Relaxed point defects in GaAl3N4 (Cm)

Each is one defect in a periodic cell, named by the atoms that it adds and removes. Nearby atoms may have rearranged, and its site needn't be the most stable one. Unless it was free, the lattice is the bulk crystal's, which may come from another functional.

Ga in place of one N atom (Al24Ga9N31, charge +6), loosely relaxed in r2SCAN:
64
Lattice="-8.2795 -1.5627 4.7637 0.5964 -1.5627 9.5342 -5.7185 7.8135 -0.0023" pbc="T T T"
Al -3.069 3.156 0.425
N -4.021 4.673 0.974
N -1.275 0.005 1.466
Al -7.107 6.135 2.416
Al -4.441 1.607 2.804
Al -4.422 4.692 2.809
Al -10.126 6.264 2.824
N -5.324 0.016 3.308
N -5.389 3.147 3.333
N -5.421 6.213 3.328
N -2.762 1.669 3.619
N -8.46 3.04 3.615
N -8.456 6.249 3.704
Ga -2.587 0.131 4.589
Ga -8.319 4.559 4.607
Ga -8.274 1.576 4.842
Ga -2.615 3.155 4.817
Al -5.683 0.112 5.115
Al -11.402 4.593 5.108
Al -5.682 3.156 5.209
Al -5.624 6.247 5.182
N -6.449 -1.558 5.843
N -1.002 -0.098 5.781
N -6.572 1.594 5.753
N -6.727 4.791 5.788
N -3.941 -0.071 6.124
N -9.713 1.645 6.112
N -4.028 3.122 6.131
N -9.663 4.782 6.134
Al -8.142 6.258 6.363
Ga -4.832 -1.55 6.895
Al -9.656 0.145 7.166
Al -3.842 1.557 7.192
Al -9.548 3.164 7.206
Al -3.853 4.646 7.198
Al -7.689 -1.568 7.269
Al -6.975 1.531 7.589
Al -1.138 0.117 7.707
Al -6.869 4.564 7.703
N -1.991 -1.562 8.149
N -7.992 0.015 8.1
N -2.194 1.577 8.102
N -7.896 3.092 8.111
N -5.269 1.493 8.413
N -10.994 3.207 8.408
N -5.191 4.636 8.481
Ga -5.242 6.243 9.433
Ga -5.133 3.089 9.606
Ga -5.113 0.227 9.752
Ga -10.807 4.436 9.776
Al -2.453 -1.564 9.976
Al -8.268 -0.021 9.961
Al -8.203 3.063 9.96
N -3.393 -0.013 10.483
N -9.178 1.539 10.471
N -9.09 4.692 10.502
N -6.588 -0.052 10.864
N -6.572 3.069 10.887
N -12.281 4.675 10.9
Al -6.386 -1.573 11.942
Al -6.448 1.526 11.945
Al -9.547 1.547 12.302
N -10.451 3.129 12.831
N -7.73 -1.539 13.236

Ga in place of one N atom (Al24Ga9N31, charge -2), loosely relaxed in r2SCAN:
64
Lattice="-8.2795 -1.5627 4.7637 0.5964 -1.5627 9.5342 -5.7185 7.8135 -0.0023" pbc="T T T"
Al -3.037 3.18 0.407
N -3.979 4.723 0.955
N -1.487 0.014 1.277
Al -1.398 1.603 2.309
Al -7.124 6.243 2.317
Al -7.004 3.15 2.425
Al -4.372 1.57 2.811
Al -4.375 4.706 2.805
Al -10.095 6.229 2.818
N -5.484 6.187 3.237
N -5.323 -0.005 3.278
N -5.328 3.126 3.319
N -2.701 1.537 3.633
N -8.406 3.134 3.633
N -8.422 6.245 3.654
Ga -2.496 0.005 4.723
Ga -8.226 4.672 4.735
Ga -8.252 1.583 4.766
Ga -2.547 3.046 4.793
Al -5.587 6.241 5.14
Al -5.628 -0.023 5.17
Al -5.597 3.112 5.186
Al -11.343 4.728 5.201
N -6.66 -1.548 5.567
N -0.786 0.001 5.661
N -6.533 1.556 5.701
N -6.527 4.665 5.678
N -3.91 0.036 6.001
N -9.627 4.66 6.009
N -9.674 1.625 6.064
N -3.959 3.092 6.128
Al -9.359 6.255 6.993
Al -3.866 1.516 7.174
Al -9.58 3.163 7.168
Al -3.857 4.631 7.214
Al -7.216 -1.559 7.4
Al -1.16 0.034 7.513
Al -6.895 4.663 7.528
Al -6.943 1.552 7.553
N -8.038 0.073 7.994
N -7.729 6.262 7.988
N -2.167 1.557 8.057
N -7.895 3.137 8.057
Ga -5.272 -1.582 8.442
N -5.261 1.683 8.417
N -10.975 2.985 8.422
N -5.265 4.67 8.423
Ga 0.506 -1.531 9.451
Ga -5.108 3.171 9.575
Ga -5.084 0.17 9.668
Ga -10.809 4.496 9.686
Al -2.668 -1.557 9.818
Al -8.137 -0.008 9.893
Al -8.171 3.078 9.935
N -9.109 1.527 10.464
N -3.308 0.104 10.557
N -9.029 4.592 10.564
N -6.537 3.095 10.857
N -6.573 0.07 10.959
N -12.308 4.596 10.983
Al -6.391 -1.565 11.88
Al -9.488 1.557 12.311
N -10.45 3.098 12.849
N -7.792 -1.502 13.143

Ga in place of one N atom (Al24Ga9N31, charge -4), loosely relaxed in r2SCAN:
64
Lattice="-8.2795 -1.5627 4.7637 0.5964 -1.5627 9.5342 -5.7185 7.8135 -0.0023" pbc="T T T"
Al -3.019 3.165 0.407
N -3.924 4.743 0.958
N -3.388 1.552 1.181
N -1.379 -0.106 1.29
Al -1.579 1.576 2.188
Al -7.063 6.206 2.345
Al -4.356 1.582 2.758
Al -4.37 4.69 2.791
N -5.333 -0.007 3.243
N -5.42 6.187 3.267
N -5.305 3.131 3.355
N -8.386 3.169 3.612
N -8.417 6.236 3.637
N -2.722 1.552 3.702
Ga -2.529 -0.008 4.723
Ga -8.258 1.583 4.697
Ga -8.237 4.673 4.75
Ga -2.561 3.097 4.769
Al -5.629 -0.018 5.143
Al -5.596 3.093 5.201
Al -11.325 4.727 5.189
Al -5.599 6.213 5.157
N -6.567 1.537 5.622
N -12.316 6.257 5.608
N -0.845 -0.056 5.65
N -6.536 4.642 5.694
N -3.933 0.018 5.993
N -9.619 1.697 6.033
N -9.642 4.714 6.043
N -3.941 3.106 6.103
Al -3.891 1.516 7.137
Al -9.582 3.185 7.148
Al -9.4 6.278 7.064
Al -3.856 4.605 7.22
Al -7.172 -1.513 7.455
Al -1.159 0.002 7.515
Al -7.041 1.546 7.472
Al -6.86 4.625 7.556
N -8.137 0.065 7.946
N -2.173 1.549 8.036
N -7.719 6.222 7.989
N -5.374 1.803 8.146
N -7.933 3.149 8.055
N -10.976 3.053 8.399
N -5.228 4.619 8.458
Ga -5.235 -1.286 8.641
Ga -5.152 6.212 9.489
Ga -5.102 3 9.601
Ga -10.826 4.592 9.634
Al -2.554 -1.606 9.843
Al -8.239 -0.03 9.861
Ga -5.109 0.499 9.898
Al -8.184 3.08 9.93
N -9.148 1.552 10.438
N -9.051 4.588 10.536
N -6.58 3.111 10.868
N -12.32 4.567 10.977
N -6.877 -0.018 11.067
Al -6.438 -1.592 11.873
Al -6.354 1.535 11.875
Al -9.464 1.549 12.288
Al -9.492 4.666 12.32
N -10.434 3.097 12.841
N -7.812 -1.581 13.183

Ga in place of one N atom (Al24Ga9N31, charge +3, atomic moments summing to 0.6 μB), loosely relaxed in r2SCAN:
64
Lattice="-8.2795 -1.5627 4.7637 0.5964 -1.5627 9.5342 -5.7185 7.8135 -0.0023" pbc="T T T"
Al -3.075 3.154 0.427
N -3.996 4.693 0.974
N -1.286 0.01 1.434
Al -1.384 1.685 2.394
Al -7.102 6.162 2.395
Al -4.417 1.604 2.797
Al -4.394 4.715 2.819
Al -10.115 6.256 2.8
N -5.322 0.015 3.298
N -5.366 3.148 3.326
N -5.436 6.213 3.32
N -2.751 1.662 3.649
N -8.431 3.067 3.621
N -8.453 6.256 3.687
Ga -2.588 0.11 4.643
Ga -8.309 4.596 4.651
Ga -8.262 1.571 4.833
Al -5.666 0.026 5.136
Al -11.391 4.663 5.135
Al -5.661 3.133 5.204
Al -5.648 6.248 5.19
N -12.311 6.249 5.639
N -6.55 1.561 5.746
N -0.972 -0.063 5.761
N -6.683 4.738 5.757
N -9.705 1.647 6.108
N -4.007 3.109 6.128
N -3.983 -0.096 6.158
N -9.705 4.804 6.173
Al -8.485 6.261 6.489
Al -3.861 1.536 7.194
Al -9.563 3.175 7.208
Al -3.832 4.658 7.168
Al -7.601 -1.562 7.255
Ga -5.089 -1.551 7.364
Al -6.949 1.519 7.598
Al -1.138 0.099 7.662
Al -6.854 4.576 7.652
N -8.009 0.027 8.086
N -2.19 1.572 8.093
N -7.888 3.098 8.097
N -7.693 6.245 8.132
N -5.254 1.454 8.45
N -10.979 3.237 8.448
N -5.194 4.601 8.439
Ga -5.171 6.225 9.425
Ga -5.081 -0.09 9.625
Ga -10.87 1.635 9.574
Ga -5.111 3.047 9.587
Ga -10.796 4.761 9.644
Al -2.429 -1.562 9.978
Al -8.243 -0.015 9.956
Al -8.204 3.086 9.957
N -3.339 -0.001 10.509
N -9.153 1.547 10.477
N -9.045 4.688 10.516
N -6.57 -0.041 10.864
N -6.557 3.079 10.872
N -12.284 4.68 10.899
Al -6.403 -1.566 11.939
Al -6.42 1.531 11.914
Al -9.527 1.548 12.309
N -10.437 3.121 12.833
N -7.761 -1.525 13.216

Ga in place of one N atom (Al24Ga9N31, charge +1, atomic moments summing to 0.6 μB), loosely relaxed in r2SCAN:
64
Lattice="-8.2795 -1.5627 4.7637 0.5964 -1.5627 9.5342 -5.7185 7.8135 -0.0023" pbc="T T T"
Al -3.025 3.179 0.393
N -3.984 4.709 0.949
N -1.291 0.002 1.397
Al -1.378 1.664 2.37
Al -7.002 3.116 2.399
Al -7.117 6.153 2.383
Al -4.38 1.557 2.811
Al -4.381 4.673 2.794
Al -10.104 6.236 2.812
N -5.322 -0.008 3.286
N -5.333 3.109 3.298
N -5.463 6.163 3.27
N -2.708 1.543 3.639
N -8.403 3.121 3.634
N -8.441 6.231 3.667
Ga -2.514 0.004 4.73
Ga -8.246 1.579 4.771
Ga -2.553 3.058 4.798
Ga -8.258 4.661 4.762
Al -5.624 -0.003 5.167
Al -5.618 3.115 5.174
Al -11.347 4.707 5.185
Al -5.622 6.228 5.163
N -12.328 6.259 5.603
N -0.809 -0.007 5.678
N -6.537 1.554 5.704
N -6.556 4.672 5.696
N -3.931 0.037 6.05
N -9.677 1.622 6.07
N -3.969 3.113 6.105
N -9.677 4.714 6.111
Al -3.578 -1.503 6.998
Al -7.593 -1.575 7.209
Al -3.839 1.571 7.151
Al -9.565 3.145 7.174
Al -3.846 4.641 7.185
Al -1.169 0.05 7.53
Al -6.939 1.57 7.544
Al -6.911 4.655 7.54
N -7.996 0.07 8.03
N -2.061 -1.547 8.074
N -2.164 1.567 8.056
N -7.89 3.132 8.061
Ga -5.515 -1.583 8.352
N -5.239 1.669 8.398
N -10.967 3.014 8.416
N -5.257 4.679 8.402
Ga -4.999 0.253 9.639
Ga -5.108 3.181 9.565
Ga -10.799 4.449 9.678
Al -2.451 -1.566 9.944
Al -8.17 -0.006 9.91
Al -8.175 3.082 9.927
N -3.296 0.039 10.514
N -9.108 1.536 10.468
N -9.037 4.655 10.516
N -6.508 0.008 10.85
N -6.544 3.079 10.849
N -12.276 4.626 10.926
Al -6.375 -1.57 11.886
Al -9.489 1.562 12.311
N -10.446 3.107 12.843
N -7.785 -1.507 13.133
Ga -7.693 -3.096 14.156

Ga in place of one N atom (Al24Ga9N31, charge +5, atomic moments summing to 0.6 μB), loosely relaxed in r2SCAN:
64
Lattice="-8.2795 -1.5627 4.7637 0.5964 -1.5627 9.5342 -5.7185 7.8135 -0.0023" pbc="T T T"
Al -3.073 3.16 0.422
N -4.008 4.689 0.972
N -1.273 0.006 1.46
Al -7.106 6.139 2.411
Al -4.443 1.605 2.795
Al -4.414 4.695 2.806
Al -10.129 6.262 2.808
N -5.325 0.012 3.31
N -5.385 3.149 3.326
N -5.426 6.209 3.33
N -2.765 1.665 3.623
N -8.449 3.043 3.61
N -8.461 6.248 3.69
Ga -2.608 0.122 4.607
Ga -8.329 4.566 4.619
Ga -8.263 1.571 4.835
Ga -2.609 3.164 4.812
Al -5.659 0.069 5.139
Al -11.38 4.634 5.133
Al -5.68 3.148 5.205
Al -5.64 6.246 5.189
N -6.559 1.577 5.749
N -6.474 -1.558 5.831
N -1.005 -0.094 5.774
N -6.724 4.779 5.781
N -3.954 -0.105 6.15
N -9.709 1.647 6.106
N -4.023 3.115 6.127
N -9.673 4.811 6.158
Al -8.252 6.255 6.404
Ga -4.906 -1.554 7.146
Al -9.659 0.142 7.164
Al -3.843 1.541 7.183
Al -9.548 3.177 7.195
Al -3.839 4.651 7.182
Al -7.675 -1.566 7.278
Al -6.968 1.535 7.588
Al -1.136 0.104 7.696
Al -6.857 4.576 7.693
N -7.997 0.023 8.099
N -2.191 1.573 8.098
N -7.892 3.098 8.102
N -7.694 6.249 8.151
N -5.263 1.506 8.414
N -10.989 3.194 8.408
N -5.18 4.635 8.469
Ga -5.189 6.241 9.447
Ga -5.119 3.082 9.597
Ga -5.112 0.132 9.672
Ga -10.817 4.535 9.694
Al -2.442 -1.561 9.976
Al -8.268 -0.024 9.961
Al -8.21 3.073 9.952
N -3.39 -0.01 10.479
N -9.172 1.541 10.472
N -9.095 4.698 10.489
N -6.579 -0.054 10.851
N -6.571 3.075 10.875
N -12.276 4.68 10.885
Al -6.387 -1.572 11.938
Al -6.439 1.526 11.925
Al -9.543 1.547 12.305
N -10.446 3.129 12.837
N -7.733 -1.538 13.228

Ga in place of one N atom (Al24Ga9N31, charge -1, atomic moments summing to 0.7 μB), loosely relaxed in r2SCAN:
64
Lattice="-8.2795 -1.5627 4.7637 0.5964 -1.5627 9.5342 -5.7185 7.8135 -0.0023" pbc="T T T"
Al -3.028 3.188 0.403
N -3.982 4.722 0.951
N -1.43 0.01 1.313
Al -1.405 1.617 2.33
Al -7.133 6.216 2.338
Al -6.999 3.134 2.406
Al -4.377 1.567 2.819
Al -4.38 4.695 2.802
Al -10.098 6.227 2.824
N -5.49 6.174 3.244
N -5.326 -0.009 3.277
N -5.334 3.119 3.314
N -2.711 1.526 3.648
N -8.403 3.131 3.632
N -8.435 6.239 3.67
Ga -2.509 -0.004 4.739
Ga -8.247 1.577 4.761
Ga -2.545 3.041 4.794
Ga -8.245 4.67 4.752
Al -5.598 6.233 5.14
Al -5.634 -0.015 5.167
Al -5.607 3.115 5.183
Al -11.353 4.723 5.193
N -6.648 -1.548 5.568
N -0.795 -0.006 5.67
N -6.537 1.556 5.7
N -6.542 4.668 5.69
N -3.933 0.024 6.043
N -9.67 1.619 6.058
N -3.96 3.106 6.114
N -9.658 4.688 6.066
Al -9.362 6.275 7.029
Al -3.865 1.548 7.162
Al -9.575 3.142 7.166
Al -3.854 4.646 7.192
Al -7.315 -1.562 7.348
Al -1.17 0.039 7.52
Al -6.944 1.558 7.549
Al -6.906 4.663 7.535
N -2.055 -1.548 8.031
N -8.041 0.08 8.002
N -2.173 1.561 8.054
N -7.897 3.139 8.06
Ga -5.386 -1.586 8.428
N -5.254 1.704 8.404
N -10.969 2.973 8.409
N -5.264 4.688 8.406
Ga 0.524 -1.529 9.438
Ga -5.005 0.221 9.625
Ga -5.107 3.19 9.568
Ga -10.75 4.458 9.655
Al -2.58 -1.559 9.889
Al -8.146 -0.009 9.893
Al -8.159 3.07 9.936
N -9.106 1.527 10.469
N -3.282 0.091 10.559
N -9.006 4.602 10.565
N -6.528 0.041 10.896
N -6.531 3.089 10.853
N -12.273 4.614 10.928
Al -6.386 -1.569 11.873
Al -9.488 1.558 12.313
N -10.452 3.1 12.846
N -7.793 -1.507 13.13

Ga in place of one N atom (Al24Ga9N31, charge -3, atomic moments summing to 0.6 μB), loosely relaxed in r2SCAN:
64
Lattice="-8.2795 -1.5627 4.7637 0.5964 -1.5627 9.5342 -5.7185 7.8135 -0.0023" pbc="T T T"
Al -3.016 3.172 0.403
N -3.949 4.726 0.948
N -1.453 -0.033 1.285
Al -1.469 1.593 2.261
Al -7.094 6.234 2.329
Al -6.976 3.126 2.376
Al -4.355 1.564 2.81
Al -4.375 4.688 2.789
Al -10.092 6.223 2.799
N -5.445 6.186 3.245
N -5.328 -0.014 3.266
N -5.315 3.119 3.333
N -8.394 3.154 3.623
N -8.419 6.24 3.645
N -2.7 1.543 3.669
Ga -2.508 -0.005 4.726
Ga -8.251 1.579 4.725
Ga -8.235 4.674 4.744
Ga -2.548 3.079 4.777
Al -5.59 6.224 5.145
Al -5.629 -0.026 5.16
Al -5.597 3.101 5.19
Al -11.338 4.722 5.188
N -12.347 6.253 5.593
N -0.813 -0.032 5.655
N -6.551 1.544 5.656
N -6.532 4.652 5.684
N -3.92 0.025 5.992
N -9.644 1.652 6.048
N -9.643 4.687 6.029
N -3.946 3.1 6.105
Al -9.394 6.266 7.033
Al -3.87 1.518 7.143
Al -9.58 3.171 7.153
Al -3.859 4.614 7.216
Al -7.171 -1.539 7.439
Al -1.16 0.01 7.514
Al -6.987 1.55 7.507
Al -6.878 4.645 7.541
N -8.08 0.068 7.971
N -2.164 1.551 8.043
N -7.73 6.239 7.984
N -7.915 3.141 8.052
N -5.312 1.757 8.254
N -10.977 3.025 8.401
N -5.248 4.645 8.446
Ga -5.246 -1.382 8.579
Ga -5.189 6.243 9.48
Ga -5.109 3.083 9.589
Ga -10.824 4.553 9.647
Al -2.636 -1.58 9.823
Ga -5.079 0.394 9.825
Al -8.183 -0.025 9.879
Al -8.181 3.081 9.93
N -9.126 1.538 10.448
N -9.049 4.585 10.547
N -3.086 0.048 10.63
N -6.566 3.114 10.863
N -6.738 0.01 11.031
N -12.315 4.575 10.977
Al -6.417 -1.59 11.883
Al -9.473 1.553 12.297
N -10.443 3.093 12.843
N -7.805 -1.551 13.168

Al in place of one N atom (Al25Ga8N31, charge +2), loosely relaxed in r2SCAN:
64
Lattice="-8.2795 -1.5627 4.7637 0.5964 -1.5627 9.5342 -5.7185 7.8135 -0.0023" pbc="T T T"
Al -2.998 3.177 0.394
N -3.998 4.737 0.908
N -1.2 0.005 1.449
Al -1.435 1.678 2.413
Al -7.069 6.15 2.387
Al -4.532 4.383 2.694
Al -4.367 1.514 2.867
N -5.236 6.173 3.212
N -5.325 -0.039 3.332
N -5.449 2.993 3.337
N -2.717 1.547 3.739
N -8.447 3.135 3.671
N -8.401 6.238 3.671
Ga -2.539 -0.016 4.817
Ga -8.218 1.551 4.759
Ga -8.279 4.677 4.78
Al -11.365 4.667 4.968
Al -5.566 6.251 5.15
Al -5.597 -0.031 5.215
Al -5.652 3.089 5.212
N -0.808 -0.022 5.682
N -6.533 1.513 5.738
N -6.555 4.697 5.686
N -12.247 6.169 5.728
N -9.623 1.572 6.04
N -3.988 3.115 6.098
N -9.791 4.666 6.147
N -3.964 -0.046 6.172
Al -9.478 3.026 7.139
Al -3.728 -1.56 7.209
Al -7.683 -1.49 7.184
Al -3.841 1.554 7.179
Al -1.176 0.026 7.533
Al -11.403 4.693 7.475
Al -6.9 4.681 7.54
Al -6.903 1.523 7.585
N -2.094 -1.55 8.121
N -7.983 0.056 8.066
N -2.151 1.569 8.05
N -7.848 3.124 8.055
N -11.062 2.971 8.16
N -5.199 4.669 8.347
N -5.22 1.496 8.459
Ga -10.867 1.615 9.532
Ga -5.134 3.106 9.499
Ga -10.693 5.416 9.642
Ga -5.031 -0.031 9.697
Al -8.206 0.016 9.937
Al -8.205 3.151 9.918
Al -2.37 -1.483 10.007
N -9.136 1.6 10.428
N -9.004 4.767 10.476
N -3.195 0.103 10.628
N -12.187 4.742 10.795
N -6.604 0.042 10.908
N -6.529 3.097 10.854
Al -12.091 3.151 11.808
Al -6.389 -1.534 11.9
Al -6.496 1.539 11.934
Al -9.492 1.557 12.271
Al -9.47 4.704 12.297
N -10.427 3.136 12.725
N -7.779 -1.56 13.16
Ga -13.376 4.668 14.159

Al in place of one N atom (Al25Ga8N31, charge +4), loosely relaxed in r2SCAN:
64
Lattice="-8.2795 -1.5627 4.7637 0.5964 -1.5627 9.5342 -5.7185 7.8135 -0.0023" pbc="T T T"
Al -3.097 3.142 0.429
N -4.007 4.686 0.978
N -1.269 0.007 1.459
Al -1.386 1.699 2.409
Al -7.106 6.142 2.408
Al -4.447 1.604 2.778
Al -4.405 4.696 2.816
N -5.33 0.009 3.317
N -5.387 3.149 3.327
N -5.434 6.202 3.336
N -2.774 1.668 3.632
N -8.441 3.049 3.611
N -8.468 6.253 3.68
Ga -2.639 0.121 4.621
Ga -8.351 4.578 4.629
Ga -8.265 1.579 4.844
Al -5.658 0.067 5.147
Al -11.382 4.632 5.144
Al -5.678 3.146 5.206
Al -5.631 6.248 5.196
N -1.012 -0.096 5.78
N -6.56 1.576 5.757
N -6.721 4.778 5.782
N -6.449 -1.558 5.877
N -9.717 1.644 6.107
N -4.023 3.116 6.131
N -3.957 -0.124 6.176
N -9.673 4.826 6.183
Al -8.228 6.257 6.396
Al -4.896 -1.557 7.099
Al -3.854 1.538 7.194
Al -9.556 3.177 7.204
Al -7.679 -1.565 7.302
Al -6.959 1.533 7.605
Al -1.126 0.104 7.707
Al -6.84 4.574 7.699
N -8.009 0.031 8.11
N -2.19 1.573 8.102
N -7.889 3.102 8.104
N -7.673 6.247 8.148
N -5.261 1.48 8.431
N -10.987 3.214 8.422
N -5.159 4.626 8.471
Ga -5.125 -0.086 9.545
Ga -5.162 6.229 9.469
Ga -10.89 1.635 9.571
Ga -5.117 3.043 9.594
Ga -10.835 4.75 9.562
Al -2.443 -1.561 9.972
Al -8.262 -0.017 9.976
Al -8.233 3.089 9.957
N -3.393 -0.021 10.478
N -9.176 1.544 10.48
N -9.1 4.707 10.479
N -6.572 -0.059 10.851
N -6.577 3.08 10.867
N -12.267 4.691 10.881
Al -6.397 -1.569 11.94
Al -6.432 1.522 11.902
Al -12.103 3.104 11.928
Al -9.542 1.548 12.311
Al -9.538 4.699 12.316
N -10.441 3.13 12.849
N -7.728 -1.542 13.249

Al in place of one N atom (Al25Ga8N31, charge +6), loosely relaxed in r2SCAN:
64
Lattice="-8.2795 -1.5627 4.7637 0.5964 -1.5627 9.5342 -5.7185 7.8135 -0.0023" pbc="T T T"
Al -3.07 3.151 0.427
N -4.027 4.663 0.976
N -1.264 0.005 1.469
Al -7.107 6.133 2.421
Al -4.437 1.61 2.805
Al -4.42 4.693 2.812
Al -10.122 6.264 2.825
N -5.325 0.018 3.301
N -5.39 3.148 3.335
N -5.417 6.212 3.327
N -2.761 1.668 3.62
N -8.464 3.044 3.615
N -8.455 6.249 3.703
Ga -2.616 0.129 4.602
Ga -8.346 4.561 4.622
Ga -8.281 1.587 4.846
Ga -2.617 3.152 4.816
Al -5.706 0.132 5.097
Al -11.422 4.574 5.092
Al -5.686 3.164 5.211
Al -5.617 6.249 5.178
N -1.004 -0.105 5.784
N -6.578 1.605 5.756
N -6.729 4.799 5.791
N -6.425 -1.557 5.865
N -3.945 -0.09 6.13
N -9.716 1.649 6.117
N -4.032 3.116 6.131
N -9.669 4.797 6.141
Al -8.094 6.262 6.37
Al -4.818 -1.551 6.758
Al -9.654 0.147 7.171
Al -3.846 1.543 7.188
Al -9.55 3.176 7.205
Al -3.855 4.641 7.193
Al -7.691 -1.568 7.267
Al -6.978 1.529 7.593
Al -1.129 0.123 7.717
Al -6.861 4.561 7.712
N -7.991 0.013 8.104
N -2.197 1.577 8.104
N -7.897 3.093 8.112
N -1.968 -1.562 8.159
N -5.27 1.489 8.413
N -10.994 3.209 8.41
N -5.181 4.63 8.487
Ga -5.234 6.243 9.433
Ga -5.137 3.081 9.607
Ga -5.114 0.23 9.759
Ga -10.805 4.435 9.78
Al -2.448 -1.564 9.977
Al -8.273 -0.025 9.963
Al -8.205 3.06 9.961
N -3.392 -0.015 10.486
N -9.18 1.536 10.47
N -9.087 4.693 10.503
N -6.592 -0.05 10.865
N -6.574 3.069 10.888
N -12.28 4.676 10.904
Al -6.388 -1.57 11.94
Al -6.453 1.529 11.951
Al -9.549 1.545 12.3
N -10.454 3.128 12.825
N -7.722 -1.533 13.244

Al in place of one N atom (Al25Ga8N31, charge -2), loosely relaxed in r2SCAN:
64
Lattice="-8.2795 -1.5627 4.7637 0.5964 -1.5627 9.5342 -5.7185 7.8135 -0.0023" pbc="T T T"
Al -3.032 3.19 0.402
N -3.978 4.725 0.957
N -1.452 0.014 1.294
Al -1.425 1.623 2.308
Al -7.152 6.225 2.314
Al -7.001 3.151 2.428
Al -4.374 1.568 2.82
Al -4.373 4.704 2.808
Al -10.096 6.228 2.829
N -5.51 6.167 3.231
N -5.324 -0.006 3.279
N -5.327 3.124 3.321
N -2.709 1.535 3.641
N -8.402 3.138 3.635
N -8.43 6.245 3.664
Ga -2.494 0.005 4.726
Ga -8.222 4.672 4.737
Ga -8.247 1.587 4.765
Ga -2.543 3.043 4.797
Al -5.577 6.242 5.137
Al -5.626 -0.022 5.173
Al -5.593 3.113 5.189
Al -11.341 4.731 5.206
N -6.669 -1.546 5.545
N -0.783 -0.001 5.658
N -6.531 1.557 5.701
N -6.524 4.666 5.681
N -3.908 0.034 6.007
N -9.623 4.663 6.014
N -9.673 1.634 6.055
N -3.955 3.093 6.129
Al -9.344 6.256 7.003
Al -3.867 1.517 7.173
Al -9.578 3.165 7.168
Al -3.855 4.626 7.218
Al -7.335 -1.557 7.34
Al -1.154 0.042 7.509
Al -6.891 4.658 7.527
Al -6.943 1.554 7.551
N -8.063 0.094 7.988
N -7.715 6.265 7.999
N -2.168 1.559 8.053
N -7.895 3.138 8.056
Al -5.34 -1.587 8.42
N -5.26 1.683 8.416
N -10.971 2.981 8.423
N -5.266 4.66 8.421
Ga 0.501 -1.531 9.42
Ga -5.106 3.168 9.577
Ga -5.057 0.168 9.677
Ga -10.781 4.493 9.703
Al -2.655 -1.556 9.827
Al -8.126 -0.011 9.889
Al -8.165 3.068 9.931
N -9.107 1.525 10.467
N -3.278 0.106 10.569
N -8.998 4.591 10.579
N -6.537 3.086 10.851
N -6.566 0.073 10.964
N -12.305 4.591 10.993
Al -6.387 -1.563 11.876
Al -9.482 1.558 12.314
N -10.448 3.096 12.851
N -7.791 -1.493 13.138

Al in place of one N atom (Al25Ga8N31, charge -4), loosely relaxed in r2SCAN:
64
Lattice="-8.2795 -1.5627 4.7637 0.5964 -1.5627 9.5342 -5.7185 7.8135 -0.0023" pbc="T T T"
Al -3.006 3.174 0.404
N -3.918 4.746 0.955
N -3.38 1.556 1.19
N -1.344 -0.096 1.311
Al -1.583 1.59 2.196
Al -7.081 6.196 2.343
Al -4.359 1.582 2.778
Al -4.369 4.683 2.788
N -5.331 -0.011 3.243
N -5.436 6.169 3.259
N -5.31 3.133 3.365
N -8.385 3.172 3.616
N -8.423 6.235 3.639
N -2.728 1.55 3.705
Ga -2.526 -0.01 4.72
Ga -8.25 1.583 4.693
Ga -2.562 3.094 4.772
Ga -8.237 4.675 4.753
Al -5.626 -0.019 5.146
Al -5.596 3.092 5.208
Al -11.32 4.73 5.188
Al -5.59 6.212 5.153
N -0.841 -0.058 5.646
N -6.564 1.536 5.625
N -12.323 6.254 5.585
N -6.537 4.644 5.696
N -3.928 0.011 5.992
N -9.614 1.697 6.024
N -9.641 4.712 6.048
N -3.941 3.102 6.107
Al -3.885 1.508 7.135
Al -9.58 3.18 7.145
Al -9.397 6.27 7.076
Al -3.852 4.6 7.22
Al -7.265 -1.522 7.4
Al -1.155 0.004 7.509
Al -7.039 1.543 7.472
Al -6.859 4.622 7.554
N -8.158 0.084 7.942
N -2.169 1.549 8.036
N -7.71 6.222 7.996
N -7.93 3.149 8.052
N -5.369 1.778 8.155
N -10.974 3.044 8.392
N -5.229 4.604 8.455
Al -5.308 -1.24 8.647
Ga -5.158 6.21 9.462
Ga -5.102 3 9.602
Ga -10.809 4.596 9.614
Al -2.551 -1.602 9.844
Al -8.232 -0.03 9.856
Al -8.182 3.076 9.925
Ga -5.043 0.536 9.972
N -9.149 1.553 10.435
N -9.032 4.594 10.536
N -6.583 3.108 10.863
N -12.317 4.56 10.98
N -6.883 -0.015 11.076
Al -6.432 -1.595 11.867
Al -6.36 1.539 11.882
Al -9.46 1.55 12.285
Al -9.494 4.663 12.318
N -10.432 3.094 12.84
N -7.812 -1.578 13.178
